Relaxed structures: amorphous SiO2/HfO2 with an oxide layer of 50% Eu and 50% Lu

Each slab has the added oxide between SiO2 below and HfO2 above. Learned potentials melted, quenched and relaxed it. DFT then relaxed only its middle, for up to 12 steps.

A slab (Eu4Hf24Lu4O108Si24), relaxed in r2SCAN:
164
Lattice="10.5 0 0 0 10.5 0 0 0 29" pbc="T T F"
O 0.076 7.246 5.024
O 2.615 6.814 5.2
O 3.907 4.44 5.605
O 7.717 6.801 5.553
O 5.443 2.107 5.691
O 6.523 4.466 5.742
O 1.752 9.341 5.666
O 5.176 6.732 5.842
Si 1.427 7.761 5.776
O 3.986 0.092 5.85
Si 3.738 6.014 6.033
Si 9.23 7.217 5.953
O 6.92 10.473 6.036
O 9.103 8.836 6.139
Si 5.208 3.607 6.168
Si 6.545 5.991 6.309
Si 5.449 0.635 6.37
Si 2.524 10.424 6.598
O 1.488 1.186 6.824
Si 8.323 10.082 6.807
O 9.348 0.839 7.009
O 10.342 3.313 7.038
O 9.539 5.99 6.997
O 1.266 7.563 7.392
Si 0.108 1.765 7.518
O 3.376 6.123 7.618
O 5.057 3.62 7.784
Si 10.142 4.735 7.818
O 5.37 0.556 7.99
O 6.45 5.825 7.96
O 2.964 9.984 8.117
O 7.96 9.428 8.233
O 1.083 5.178 8.429
Si 2.001 6.512 8.389
Si 5.653 4.68 8.847
Si 4.172 0.146 8.995
O 0.041 1.821 9.118
O 9.276 4.63 9.204
O 6.699 3.98 9.804
O 4.333 5.008 9.818
O 2.546 7.186 9.776
O 4.511 9.241 9.779
Si 8.203 9.891 9.774
O 9.847 9.898 9.951
O 7.573 0.798 10.139
O 4.178 1.24 10.208
Si 0.155 0.75 10.334
O 1.769 0.513 10.381
Si 3.678 8.126 10.579
Si 9.33 5.163 10.732
O 2.576 3.124 10.791
O 7.634 8.809 10.861
Si 2.81 1.531 11.082
Si 3.689 4.281 11.101
O 8.213 6.317 11.075
Eu 6.901 2.493 11.242
O 0.212 5.787 11.234
O 4.915 7.325 11.357
O 8.842 3.887 11.697
O 10.233 1.286 11.77
O 2.764 8.591 11.812
Si 8.052 7.673 11.892
O 4.891 3.579 12.007
O 3.069 5.27 12.27
Eu 1.475 7.027 12.447
O 2.76 1.198 12.674
Si 5.25 7.904 12.837
O 9.335 8.16 12.81
O 6.875 7.477 13.079
O 5.103 9.457 13.134
Si 8.775 3.815 13.354
O 7.462 2.817 13.549
Lu 0.68 1.173 13.576
O 1.026 9.057 13.741
Hf 4.457 4.601 13.782
O 10.092 3.03 13.936
O 8.673 5.287 13.997
O 4.533 6.899 13.956
Si 9.995 8.957 14.105
Lu 3.982 0.275 14.211
O 4.372 2.69 14.596
O 9.532 10.438 14.569
O 6.182 4.754 14.702
Lu 7.303 6.507 15.114
O 1.778 2.009 15.323
Hf 6.423 2.707 15.449
O 3.377 4.977 15.402
O 9.627 7.957 15.4
O 5.716 0.719 15.467
O 1.468 6.823 15.473
O 3.903 9.037 15.707
Hf 3.547 6.992 15.831
Eu 10.337 3.224 16.137
O 7.128 8.652 16.118
O 8.194 2.294 16.215
Si 0.053 6.868 16.223
Hf 3.253 2.995 16.372
O 9.572 5.553 16.453
O 5.388 6.58 16.677
Hf 5.59 9.626 16.741
Eu 8.731 0.117 16.763
O 5.328 3.565 16.957
O 1.682 4.063 17.134
O 3.497 1.386 17.575
O 10.312 1.572 17.738
O 3.062 6.732 17.844
O 0.127 7.217 17.83
O 6.801 0.343 17.873
Hf 5.389 5.28 18.206
O 7.334 5.069 18.366
Hf 9.135 5.689 18.565
O 4.624 9.329 18.6
Hf 2.047 5.18 18.718
O 3.699 4.312 18.922
O 8.898 9.614 18.974
O 10.466 4.263 19.082
Hf 3.486 0.581 19.313
Hf 10.488 2.273 19.536
Hf 3.535 7.894 19.539
O 2.157 9.448 19.454
Lu 0.115 8.494 19.612
Hf 7.274 0.093 19.738
O 5.089 6.636 19.844
O 1.786 1.607 20.018
O 9.095 6.895 20.035
O 5.348 0.95 20.093
O 8.691 1.499 20.078
O 1.8 6.763 20.061
O 0.065 2.899 21.712
O 3.556 2.899 21.712
O 7.062 2.895 21.71
O 0.068 8.147 21.693
O 3.551 8.147 21.694
O 7.061 8.141 21.691
O 0.066 0.371 21.895
O 3.562 0.372 21.895
O 7.063 0.367 21.889
O 0.063 5.617 21.905
O 3.563 5.618 21.905
O 7.063 5.612 21.896
Hf 1.813 1.49 22.192
Hf 5.314 1.485 22.187
Hf 8.815 1.484 22.188
Hf 1.813 6.734 22.184
Hf 5.314 6.729 22.179
Hf 8.813 6.728 22.179
Hf 0.063 4.147 23.299
Hf 3.563 4.148 23.299
Hf 7.063 4.146 23.295
Hf 0.065 9.394 23.28
Hf 3.561 9.396 23.28
Hf 7.064 9.393 23.275
O 5.311 8.1 23.645
O 8.814 8.097 23.647
O 1.813 0.044 23.712
O 5.315 0.04 23.707
O 8.812 0.038 23.705
O 5.313 2.849 23.665
O 8.813 2.847 23.667
O 1.812 2.852 23.675
O 1.813 5.297 23.718
O 5.316 5.294 23.718
O 8.81 5.293 23.717
O 1.812 8.102 23.658

A slab (Eu4Hf24Lu4O108Si24), relaxed in r2SCAN:
164
Lattice="10.5 0 0 0 10.5 0 0 0 29" pbc="T T F"
O 1.272 0.677 5.239
O 3.287 2.171 5.206
O 3.533 9.895 5.151
O 3.229 7.18 5.5
O 9.991 2.781 5.593
O 2.45 4.68 5.717
Si 2.821 0.724 5.753
O 9.232 0.253 5.942
O 5.011 3.895 5.894
Si 0.002 1.269 6
O 7.404 2.807 6.05
Si 3.462 3.5 6.113
Si 3.416 8.642 6.181
Si 2.376 6.126 6.411
Si 8.826 3.444 6.521
O 8.62 5.064 6.62
O 0.836 6.633 6.573
Si 6.089 3.212 6.897
O 1.993 8.897 6.977
O 4.726 8.61 7.114
O 7.237 9.408 7.068
Si 8.752 9.887 7.242
O 6.768 6.92 7.314
O 3.221 0.674 7.36
O 9.786 8.64 7.414
Si 0.744 7.982 7.503
O 0.48 1.343 7.56
O 5.498 1.942 7.72
O 3.233 3.182 7.712
Si 7.53 5.58 7.736
Si 6.188 8.374 7.732
O 6.457 4.384 7.949
O 3.021 6.167 7.926
O 9.069 2.975 8.063
Si 3.953 1.817 8.261
O 8.807 0.345 8.561
Si 9.789 1.639 8.62
O 1.196 7.553 9.065
O 8.134 5.875 9.201
O 6.115 8.653 9.31
Si 2.584 6.707 9.407
O 3.881 1.579 9.828
O 3.799 7.602 9.998
O 10.196 1.906 10.143
O 2.357 5.572 10.544
Si 5.283 7.99 10.534
Si 7.625 5.92 10.735
O 6.185 6.689 10.944
O 7.747 1.785 11.299
Si 3.991 2.099 11.348
O 7.46 4.401 11.329
Si 9.324 1.33 11.438
O 9.619 10.273 11.472
O 2.766 3.137 11.642
O 8.824 6.533 11.595
O 5.374 2.792 11.699
O 5.134 9.091 11.692
Si 2.23 4.721 11.931
Si 6.948 2.993 12.025
O 3.659 0.803 12.3
O 0.739 4.537 12.412
Eu 9.896 8.341 12.413
O 9.886 2.165 12.703
Si 4.505 9.952 12.925
O 3.178 5.274 13.158
Eu 1.452 1.73 13.295
Eu 9.23 4.743 13.278
O 7.259 3.25 13.591
O 3.323 9.05 13.563
O 1.079 7.573 13.797
O 8.651 9.406 13.968
O 5.562 10.449 13.976
O 8.966 6.825 14.144
O 0.992 10.147 14.054
Si 1.926 8.841 14.341
O 2.57 3.196 14.65
Si 3.239 4.702 14.711
Si 8.482 8.112 14.951
O 0.337 1.865 15.241
O 10.212 4.83 15.241
O 4.756 4.928 15.287
Lu 9.691 0.115 15.518
O 6.978 8.025 15.475
Eu 6.332 2.946 15.732
O 2.244 5.313 15.878
Lu 0.478 6.78 15.964
O 2.034 8.558 15.953
Lu 5.815 10.036 16.037
O 7.771 1.02 16.126
Hf 0.8 3.49 16.111
O 9.608 8.46 16.07
O 7.259 4.974 16.247
O 4.673 8.238 16.187
O 4.702 1.417 16.293
Hf 5.894 6.547 16.317
O 2.083 3.082 17.62
Hf 3.204 8.251 17.607
O 9.91 0.129 17.691
O 9.96 3.376 17.71
O 9.809 6.197 17.705
Hf 3.505 1.626 17.948
O 7.354 2.964 17.937
O 4.47 6.463 17.858
O 4.651 3.307 17.987
Hf 8.301 4.911 18.045
O 7.008 6.746 18.028
O 1.826 6.751 18.008
O 4.159 10.127 17.952
O 6.911 9.958 18.064
Hf 8.18 1.084 18.192
Lu 3.064 4.913 18.211
O 1.927 9.137 18.878
O 1.68 1.327 19.266
Hf 0.548 3.024 19.413
Hf 0.322 6.496 19.406
Hf 0.414 10.154 19.401
Hf 5.94 3.105 19.518
Hf 5.693 6.451 19.514
Hf 5.54 10.196 19.462
O 1.556 4.758 19.637
O 6.965 4.829 19.632
O 6.871 1.298 19.774
O 4.395 1.444 19.814
O 4.768 8.309 19.848
O 9.601 1.446 19.894
O 9.559 4.891 19.912
O 9.924 8.33 19.926
O 4.427 4.9 19.967
O 0.362 3.108 21.576
O 5.609 3.114 21.56
O 0.361 6.611 21.577
O 5.61 6.615 21.556
O 0.36 10.107 21.574
O 5.608 10.116 21.559
O 3.084 3.114 21.758
O 8.335 3.116 21.765
O 3.081 6.613 21.753
O 8.337 6.618 21.765
O 3.081 10.111 21.755
O 8.334 10.12 21.766
Hf 4.201 1.363 22.041
Hf 4.2 4.865 22.04
Hf 4.2 8.363 22.038
Hf 9.452 1.366 22.06
Hf 9.452 4.866 22.061
Hf 9.451 8.369 22.059
Hf 6.862 3.117 23.148
Hf 6.862 6.618 23.145
Hf 6.86 10.119 23.148
Hf 1.621 3.11 23.155
Hf 1.62 6.611 23.155
Hf 1.619 10.109 23.153
O 0.329 1.36 23.529
O 5.57 1.37 23.516
O 0.324 4.859 23.534
O 5.569 4.871 23.515
O 0.325 8.367 23.532
O 5.569 8.368 23.512
O 2.771 1.36 23.573
O 8.012 1.37 23.583
O 2.767 4.865 23.573
O 8.009 4.868 23.578
O 2.768 8.358 23.573
O 8.009 8.37 23.578

A slab (Eu4Hf24Lu4O108Si24), relaxed in r2SCAN:
164
Lattice="10.5 0 0 0 10.5 0 0 0 29" pbc="T T F"
O 6.418 1.572 5.173
O 6.151 4.342 5.199
O 4.098 6.416 5.175
O 1.29 6.825 5.219
O 8.534 3.008 5.346
O 9.166 7.465 5.319
O 7.341 9.453 5.48
O 0.769 2.7 5.745
Si 6.956 3.012 5.743
O 4.811 10.078 5.739
O 10.021 4.987 5.808
Si 5.498 5.743 5.807
O 6.619 6.899 5.751
Si 6.309 0.128 5.933
Si 10.364 6.546 5.949
Si 2.75 7.057 5.914
Si 7.791 7.989 6.033
O 2.774 8.665 6.144
O 2.642 0.963 6.204
Si 9.867 3.431 6.154
Si 3.431 10.082 6.567
Si 2.055 2.389 6.702
O 3.116 3.634 6.722
O 5.06 5.32 7.313
O 2.64 6.227 7.307
O 6.863 2.955 7.376
O 6.517 0.387 7.518
O 10.346 6.828 7.56
O 8.091 8.083 7.641
O 9.66 3.035 7.729
Si 3.524 4.917 7.666
O 3.594 10.123 8.174
O 1.585 2.335 8.26
Si 6.589 1.735 8.403
Si 9.029 7.041 8.48
O 8.13 5.674 8.654
O 5.126 2.296 9.01
Si 0.271 2.928 8.954
O 3.481 4.759 9.24
O 7.436 1.306 9.718
O 0.974 4.207 9.722
Si 3.545 10.023 9.773
O 9.52 7.587 9.918
O 10.19 2.042 10.149
O 6.042 4.595 10.093
Si 7.604 5.09 10.14
O 5.067 9.748 10.121
Si 5.063 3.308 10.297
Si 2.419 4.491 10.451
O 7.269 8.62 10.517
O 8.474 3.821 10.631
O 2.506 8.984 10.608
O 2.972 0.787 10.714
O 3.584 3.385 11.097
Si 8.459 7.717 11.168
Si 7.076 1.316 11.31
O 7.804 6.212 11.294
Si 5.964 9.112 11.315
O 5.847 2.377 11.423
Si 9.491 2.81 11.419
O 2.166 5.565 11.564
Si 2.031 10.235 11.666
O 0.522 0.097 11.859
O 6.478 0.015 12.099
O 8.474 1.643 12.094
O 5.2 8.075 12.213
O 10.447 3.415 12.506
O 8.943 8.357 12.536
Eu 3.158 7.325 12.746
Eu 4.145 1.601 13.004
O 2.893 10.08 13.056
Lu 9.587 10.179 13.294
Eu 1.526 4.506 13.671
O 3.609 5.474 13.834
O 5.714 2.748 13.883
O 1.047 6.676 13.961
O 2.591 2.54 14.207
O 0.679 9.259 14.373
Si 0.397 7.755 14.949
O 3.659 7.983 14.853
O 9.161 0.509 15.25
Si 5.767 3.431 15.283
O 6.488 4.9 15.31
O 9.374 7.454 15.339
Lu 2.691 9.703 15.279
Lu 4.496 6.223 15.534
O 4.159 0.814 15.662
O 1.077 3.921 15.958
O 4.308 3.875 16.03
Lu 7.804 6.347 16.045
Hf 2.718 2.442 16.19
O 6.173 7.602 16.214
O 1.467 0.794 16.394
O 6.367 2.43 16.428
O 1.261 7.899 16.391
Hf 10.072 0.621 16.862
Hf 5.559 0.74 17.358
O 9.507 2.426 17.724
O 9.462 5.894 17.692
Hf 0.273 4.121 17.752
O 4.257 6.227 17.785
O 4.312 9.442 17.79
O 4.096 2.039 17.897
O 9.799 9.326 17.892
O 6.876 5.894 17.96
Hf 0.375 7.482 18.115
Hf 5.755 7.847 18.137
O 6.889 9.715 18.096
O 1.804 2.992 18.218
Eu 5.593 3.951 18.211
O 1.402 5.651 18.499
O 6.663 1.803 18.772
O 1.938 7.929 19.265
O 1.869 0.474 19.381
Hf 3.123 6.105 19.398
Hf 8.412 9.328 19.406
Hf 2.968 2.108 19.544
Hf 8.356 2.476 19.481
Hf 8.233 5.858 19.456
Hf 3.182 9.521 19.472
O 7.179 7.68 19.614
O 3.987 4.193 19.839
O 7.193 4.161 19.767
O 9.72 4.162 19.821
O 9.198 0.646 19.922
O 9.659 7.602 19.872
O 4.42 7.698 19.926
O 4.385 0.625 20.016
O 3.167 2.413 21.57
O 8.417 2.413 21.573
O 3.167 5.915 21.57
O 8.417 5.914 21.573
O 3.168 9.413 21.57
O 8.418 9.411 21.572
O 0.445 2.41 21.773
O 5.697 2.412 21.768
O 0.445 5.91 21.771
O 5.697 5.911 21.767
O 0.446 9.41 21.77
O 5.696 9.412 21.767
Hf 4.585 0.663 22.055
Hf 9.835 0.658 22.057
Hf 4.584 4.163 22.053
Hf 9.833 4.159 22.058
Hf 4.583 7.662 22.053
Hf 9.833 7.659 22.058
Hf 1.921 2.409 23.157
Hf 7.17 2.411 23.158
Hf 1.921 5.909 23.157
Hf 7.17 5.911 23.158
Hf 1.922 9.408 23.157
Hf 7.169 9.411 23.157
O 3.218 0.661 23.527
O 8.467 0.66 23.53
O 3.216 4.161 23.526
O 8.466 4.163 23.531
O 3.217 7.662 23.529
O 8.466 7.662 23.532
O 0.776 0.658 23.583
O 6.025 0.662 23.579
O 0.775 4.16 23.585
O 6.025 4.163 23.581
O 0.777 7.659 23.582
O 6.026 7.662 23.579

A slab (Eu4Hf24Lu4O108Si24), relaxed in r2SCAN:
164
Lattice="10.5 0 0 0 10.5 0 0 0 29" pbc="T T F"
O 2.559 4.74 5.299
O 4.433 6.752 5.313
O 5.259 4.156 5.369
O 10.474 4.151 5.636
Si 4.066 5.213 5.747
O 2.59 8.597 5.746
O 5.133 9.379 5.809
O 5.955 1.586 5.854
O 7.864 3.404 6.047
O 10.284 9.016 6.024
Si 6.244 3.152 6.233
Si 4.122 8.143 6.152
Si 1.242 4.993 6.251
O 0.971 6.608 6.282
O 7.634 10.082 6.31
Si 6.064 0.06 6.467
Si 1.165 8.214 6.453
Si 9.262 3.897 6.711
Si 8.955 9.348 6.949
O 3.843 5.244 7.346
O 9.126 5.378 7.353
O 8.441 7.936 7.523
O 5.896 3.523 7.779
O 1.379 4.453 7.802
O 4.256 7.725 7.75
O 9.848 2.943 7.926
O 5.434 0.229 7.967
O 1.408 8.662 7.987
O 6.817 6.023 8.127
Si 8.358 6.497 8.203
O 9.446 10.3 8.164
Si 3.867 6.323 8.54
Si 6.134 4.733 8.84
Si 0.545 3.571 8.9
O 0.105 6.833 9.197
Si 1.421 7.73 9.295
O 2.584 6.639 9.403
Si 5.882 0.729 9.461
O 7.502 0.955 9.465
O 4.868 5.544 9.518
Si 8.948 0.256 9.604
O 1.55 2.562 9.628
O 8.418 6.314 9.853
O 5.2 2.073 10.011
O 10.071 1.175 10.245
O 6.724 4.075 10.232
O 10.372 4.41 10.163
Si 9.895 5.984 10.378
O 8.825 9.434 10.568
O 5.478 10.18 10.6
O 2.176 0.311 10.741
O 1.375 8.419 10.731
Si 1.077 1.496 10.78
Si 5.779 3.087 11.157
Si 2.257 9.452 11.607
O 3.768 8.928 11.841
O 4.466 3.706 11.861
O 10.22 6.215 11.916
O 6.789 8.803 12.087
Si 5.267 9.544 12.075
Si 8.289 9.538 12.083
O 0.874 2.048 12.248
O 6.691 2.404 12.326
O 8.41 0.556 12.612
Eu 0.213 4.014 12.765
O 1.467 9.48 13.013
O 9 8.568 13.162
O 3.361 1.684 13.268
Si 3.793 3.224 13.291
Si 7.769 1.862 13.437
O 5.324 10.248 13.523
O 2.396 4.106 13.602
O 5.126 7.436 13.635
Lu 0.402 7.571 13.578
O 8.839 3.075 13.749
O 2.368 6.9 13.87
Lu 7.144 7.552 13.907
O 4.885 3.594 14.41
O 0.133 5.604 14.485
Si 3.761 7.457 14.481
Eu 2.257 0.399 14.559
O 7.289 1.097 14.829
O 7.359 5.913 15.064
O 3.596 8.902 15.25
Hf 2.053 5.096 15.406
O 10.392 8.429 15.546
O 7.376 9.001 15.482
Hf 5.629 10.429 15.513
O 0.188 0.804 15.596
Lu 9.025 4.685 15.626
O 3.923 6.247 15.609
Lu 5.634 4.812 15.836
Hf 9.19 9.991 15.795
O 3.996 1.01 15.866
O 0.521 3.603 15.982
O 7.384 3.579 16.29
O 3.136 3.837 16.55
O 1.67 6.443 16.9
Hf 0.178 2.116 17.187
O 5.434 9.178 17.246
O 9.073 6.177 17.305
O 8.798 1.053 17.369
O 5.891 1.167 17.447
Hf 3.913 2.267 17.396
O 5.645 6.293 17.486
Eu 7.251 7.767 17.537
O 2.018 1.453 17.645
Hf 0.221 7.521 17.583
Eu 3.612 7.613 17.686
O 9.265 9.097 17.668
Hf 7.318 2.634 17.973
O 5.339 3.633 17.976
O 9.471 3.478 18.175
O 1.52 8.928 18.16
Hf 5.533 10.336 19.037
Hf 2.178 0.02 19.145
Hf 9.008 5.218 19.147
Hf 5.628 5.264 19.175
O 7.219 9.25 19.247
O 3.823 9.333 19.244
Hf 8.849 10.456 19.164
O 0.223 0.893 19.434
O 3.895 1.354 19.4
O 7.336 4.03 19.404
O 0.006 6.644 19.443
O 7.356 6.491 19.534
O 7.346 1.257 19.605
O 4.001 6.402 19.555
O 2.065 0.057 21.213
O 5.563 0.058 21.212
O 9.066 0.057 21.213
O 2.063 5.308 21.211
O 5.565 5.309 21.211
O 9.066 5.308 21.21
O 2.065 2.583 21.405
O 5.565 2.583 21.407
O 9.062 2.584 21.404
O 2.064 7.835 21.403
O 5.564 7.835 21.406
O 9.064 7.834 21.404
Hf 0.313 1.468 21.694
Hf 3.814 1.468 21.695
Hf 7.313 1.469 21.696
Hf 0.313 6.719 21.693
Hf 3.814 6.72 21.693
Hf 7.314 6.72 21.694
Hf 2.065 4.054 22.794
Hf 5.565 4.055 22.794
Hf 9.064 4.055 22.794
Hf 2.064 9.304 22.795
Hf 5.565 9.305 22.796
Hf 9.065 9.304 22.796
O 0.315 0.099 23.17
O 3.814 0.098 23.171
O 7.314 0.097 23.17
O 0.313 2.907 23.217
O 3.814 2.908 23.22
O 7.314 2.907 23.223
O 0.313 5.349 23.168
O 3.813 5.349 23.168
O 7.316 5.348 23.167
O 0.315 8.156 23.219
O 3.813 8.157 23.219
O 7.315 8.156 23.221

A slab (Eu4Hf24Lu4O108Si24), relaxed in r2SCAN:
164
Lattice="10.5 0 0 0 10.5 0 0 0 29" pbc="T T F"
O 8.712 0.802 5.224
O 0.924 1.578 5.338
O 3.571 0.845 5.391
O 3.072 6.178 5.379
O 9.361 3.34 5.466
O 2.744 3.464 5.479
O 6.132 10.405 5.622
O 8.337 8.736 5.665
Si 9.87 1.815 5.803
O 0.664 5.128 5.787
O 4.128 8.732 5.849
Si 2.43 1.911 5.907
O 8.807 6.131 5.875
Si 2.249 4.91 6.028
Si 7.721 10.218 5.967
Si 4.583 10.281 6.149
Si 9.651 4.77 6.209
Si 3.612 7.319 6.436
Si 8.448 7.494 6.705
O 4.711 6.505 7.314
O 9.931 1.533 7.407
O 7.008 7.413 7.399
O 2.352 7.602 7.445
O 2.51 1.845 7.535
O 7.852 10.403 7.58
O 2.392 4.998 7.653
O 4.439 0.126 7.751
O 9.295 4.494 7.782
O 9.434 7.773 7.983
O 7.606 2.42 8.076
O 6.715 4.896 8.164
Si 6.062 6.389 8.174
Si 8.604 1.15 8.261
Si 7.96 3.932 8.534
Si 2.115 6.365 8.484
Si 3.667 1.329 8.553
O 4.771 2.489 8.929
O 0.586 6.247 9.08
Si 10.212 7.615 9.378
O 6.054 6.791 9.74
O 3.016 6.863 9.748
O 9.079 1.028 9.784
O 0.94 8.604 9.833
O 3.075 0.634 9.883
O 8.196 3.848 10.151
Si 4.583 3.197 10.407
O 4.619 4.804 10.476
O 9.156 7.783 10.621
Si 2.142 7.872 10.703
Si 5.634 5.941 11.044
O 5.909 2.639 11.217
O 3.245 2.747 11.187
Si 2.884 1.134 11.417
Si 7.276 3.549 11.455
O 2.931 8.996 11.474
Lu 9.742 1.348 11.683
O 1.525 6.789 11.773
O 6.759 5.044 11.867
O 1.391 1.002 12.026
O 5.189 7.094 12.098
Si 8.957 8.53 12.081
O 8.597 10.111 12.161
O 7.98 2.517 12.479
O 3.933 0.729 12.628
O 7.748 7.665 12.786
O 10.323 8.34 12.955
Lu 6.425 0.987 13.138
O 10.455 2.962 13.199
Si 0.885 7.134 13.208
Si 6.207 7.798 13.19
O 5.784 9.368 13.323
Lu 3.607 9.165 13.355
O 10.496 5.838 13.688
Si 0.215 4.25 14.103
O 2.047 7.541 14.264
Eu 1.915 1.628 14.353
O 5.883 2.667 14.44
O 5.679 7.085 14.532
O 1.721 4.096 14.649
O 7.657 0.71 14.853
O 2.644 10.065 14.944
O 9.677 4.303 15.394
O 9.035 7.961 15.485
Eu 7.97 2.79 15.628
O 3.474 2.416 15.709
Si 4.929 3.047 15.69
O 4.641 4.675 15.843
O 0.441 1.545 15.995
Lu 7.991 9.612 16.117
O 7.391 5.379 16.236
Hf 9.254 6.214 16.155
Hf 5.693 6.361 16.342
Eu 2.207 8.516 16.396
Eu 2.459 4.644 16.601
O 6.346 8.356 16.7
O 5.885 2.741 17.026
O 0.682 6.407 17.058
O 3.61 6.658 17.23
O 8.722 2.318 17.648
O 9.345 10.091 17.669
Hf 0.23 1.107 17.818
O 3.927 9.637 17.858
O 1.348 9.913 17.884
O 8.876 6.573 18.147
O 3.463 3.287 18.197
O 5.796 6.55 18.541
Hf 5.722 8.923 18.467
O 6.91 10.458 18.483
O 0.485 3.127 18.611
Hf 5.36 3.068 18.96
Hf 0.363 6.635 19.064
O 7.178 4.156 19.326
O 1.942 5.262 19.295
Hf 3.665 6.494 19.301
O 2.019 7.841 19.257
Hf 9.012 3.154 19.355
Hf 2.7 9.844 19.369
O 1.864 1.199 19.542
Hf 8.546 9.836 19.471
Hf 7.573 6.259 19.574
Hf 2.214 3.146 19.67
O 7.246 8.255 19.761
O 9.513 1.215 19.928
O 4.73 1.51 19.942
O 4.523 4.718 19.986
O 9.691 5.037 19.973
O 4.395 8.327 19.994
O 9.904 8.28 19.964
O 3.226 3.049 21.564
O 8.48 3.067 21.563
O 3.231 6.538 21.569
O 8.483 6.567 21.562
O 3.225 10.062 21.573
O 8.478 10.056 21.571
O 0.503 3.06 21.765
O 5.755 3.058 21.751
O 0.51 6.561 21.762
O 5.756 6.554 21.753
O 0.504 10.058 21.777
O 5.75 10.059 21.767
Hf 4.635 4.805 22.047
Hf 9.89 4.813 22.049
Hf 4.634 1.31 22.053
Hf 9.891 1.31 22.056
Hf 4.642 8.304 22.051
Hf 9.89 8.308 22.06
Hf 7.219 3.062 23.143
Hf 7.224 6.558 23.144
Hf 1.974 3.056 23.152
Hf 1.974 6.552 23.154
Hf 1.975 10.056 23.161
Hf 7.222 10.06 23.151
O 3.265 1.309 23.529
O 8.511 1.316 23.517
O 3.264 4.796 23.523
O 8.511 4.817 23.514
O 3.266 8.3 23.517
O 8.514 8.309 23.527
O 0.824 1.311 23.586
O 6.072 1.315 23.576
O 0.821 4.811 23.581
O 6.069 4.809 23.573
O 0.826 8.302 23.591
O 6.075 8.306 23.575

A slab (Eu4Hf24Lu4O108Si24), relaxed in r2SCAN:
164
Lattice="10.5 0 0 0 10.5 0 0 0 29" pbc="T T F"
O 4.519 5.859 5.088
O 6.736 7.377 5.227
O 4.384 8.617 5.19
O 4.951 3.143 5.423
O 5.227 0.574 5.625
O 8.844 5.83 5.566
Si 5.155 7.275 5.611
O 8.979 3.137 5.764
O 2.621 10.382 5.877
O 0.638 4.596 6.022
Si 4.517 4.554 6.079
Si 4.161 9.939 6.096
Si 8.043 7.101 6.162
O 9.036 8.365 6.224
O 8.569 0.456 6.271
O 1.422 2.11 6.332
Si 9.541 4.578 6.281
Si 5.426 1.963 6.44
Si 8.461 1.982 6.786
O 3.075 4.313 6.773
Si 1.598 0.597 6.913
Si 1.624 3.633 6.886
O 6.899 2.22 7.005
Si 9.264 9.726 7.061
O 0.322 10.137 7.105
O 5.689 4.797 7.186
O 5.017 7.252 7.238
O 7.51 6.721 7.66
O 4.37 9.854 7.736
O 4.508 1.939 7.794
O 9.303 4.631 7.915
Si 6.006 6.187 7.958
O 9.339 2.092 8.168
O 2.257 0.732 8.391
O 1.1 3.578 8.439
O 8.564 9.489 8.528
Si 3.866 0.668 8.577
Si 10.008 3.449 8.8
O 5.811 6.068 9.522
O 4.284 0.703 10.097
Si 8.835 9.053 10.091
O 9.816 3.556 10.368
O 8.819 7.449 10.409
O 10.31 9.49 10.545
Si 5.367 6.144 11.049
O 7.631 9.582 11.142
O 2.43 9.593 11.154
O 3.961 6.801 11.326
Si 3.781 10.434 11.413
O 8.339 5.208 11.632
Si 0.914 9.966 11.633
O 6.6 7.26 11.699
O 4.979 9.402 11.729
O 0.705 1.018 11.845
Si 9.123 3.803 11.808
O 5.633 4.803 11.834
Si 8.29 6.782 11.788
Si 6.451 8.938 12.071
O 8.335 2.554 12.397
O 3.574 1.036 12.545
O 10.288 4.009 12.985
Eu 3.034 6.003 13.114
O 0.695 9.223 13.098
O 3.401 3.808 13.166
O 8.803 7.306 13.21
Eu 10.114 1.704 13.508
Si 3.449 2.256 13.595
O 0.941 6.6 13.696
O 6.546 8.978 13.683
Lu 5.726 4.232 13.762
O 4.945 2.228 14.31
Si 1.181 8.145 14.264
O 2.062 1.933 14.439
O 7.683 4.928 14.399
O 4.837 6.092 14.435
O 2.815 8.085 14.443
Lu 10.006 5.349 14.534
O 8.811 0.307 14.854
Lu 8.419 8.712 14.898
Lu 5.086 8.099 15.153
O 0.07 8.332 15.463
O 7.137 7.162 15.817
O 10.161 2.079 15.899
Si 7.41 5.577 15.856
O 0.838 4.414 16.122
Eu 5.448 1.19 16.214
Si 8.816 1.214 16.223
O 4.1 9.745 16.286
O 6.94 9.661 16.333
O 7.501 2.124 16.426
Hf 1.648 2.389 16.359
O 3.59 2.534 16.628
O 8.888 5.262 16.574
O 6.273 4.722 16.654
O 9.094 0.321 17.615
O 1.484 0.751 17.691
Hf 10.355 4.488 17.921
Eu 3.981 4.107 18.148
O 5.377 8.056 18.082
O 5.652 2.593 18.215
O 9.05 8.35 18.192
O 1.933 8.541 18.211
Hf 7.168 9.346 18.235
Hf 3.796 9.48 18.186
O 5.515 0.063 18.34
O 9.112 2.929 18.276
O 1.646 3.354 18.286
Hf 7.254 3.878 18.274
Hf 0.221 9.668 18.292
O 0.467 6.035 19.035
O 8.563 5.272 19.081
O 3.445 6.053 19.083
O 5.888 5.11 19.212
O 3.474 0.491 19.566
Hf 1.85 1.796 19.65
Hf 5.295 6.875 19.699
Hf 9.089 7.02 19.698
Hf 1.971 7.183 19.707
O 7.429 0.295 19.75
O 0.178 0.389 19.839
Hf 5.436 1.448 19.789
Hf 8.993 1.608 19.787
O 7.186 7.895 20.04
O 7.237 2.845 20.194
O 3.708 2.916 20.152
O 0.208 8.289 20.194
O 3.736 8.29 20.202
O 0.176 2.903 20.308
O 1.963 1.756 21.844
O 5.455 1.754 21.845
O 8.95 1.754 21.846
O 1.96 7.012 21.819
O 5.453 7.008 21.823
O 8.951 7.009 21.82
O 1.96 4.283 22.029
O 5.455 4.28 22.039
O 8.956 4.28 22.035
O 1.962 9.539 22.017
O 5.465 9.537 22.02
O 8.96 9.537 22.018
Hf 0.208 3.168 22.327
Hf 3.707 3.165 22.331
Hf 7.205 3.166 22.332
Hf 0.21 8.422 22.297
Hf 3.711 8.42 22.299
Hf 7.21 8.419 22.302
Hf 1.963 0.498 23.421
Hf 5.462 0.498 23.424
Hf 8.96 0.498 23.423
Hf 1.959 5.761 23.408
Hf 5.455 5.761 23.415
Hf 8.957 5.76 23.41
O 0.209 1.794 23.797
O 3.709 1.792 23.806
O 7.205 1.794 23.807
O 0.209 4.613 23.844
O 7.207 4.613 23.85
O 0.207 7.052 23.769
O 3.705 7.052 23.776
O 7.205 7.053 23.778
O 3.713 9.848 23.835
O 7.214 9.849 23.841
O 0.212 9.85 23.835
O 3.704 4.61 23.852
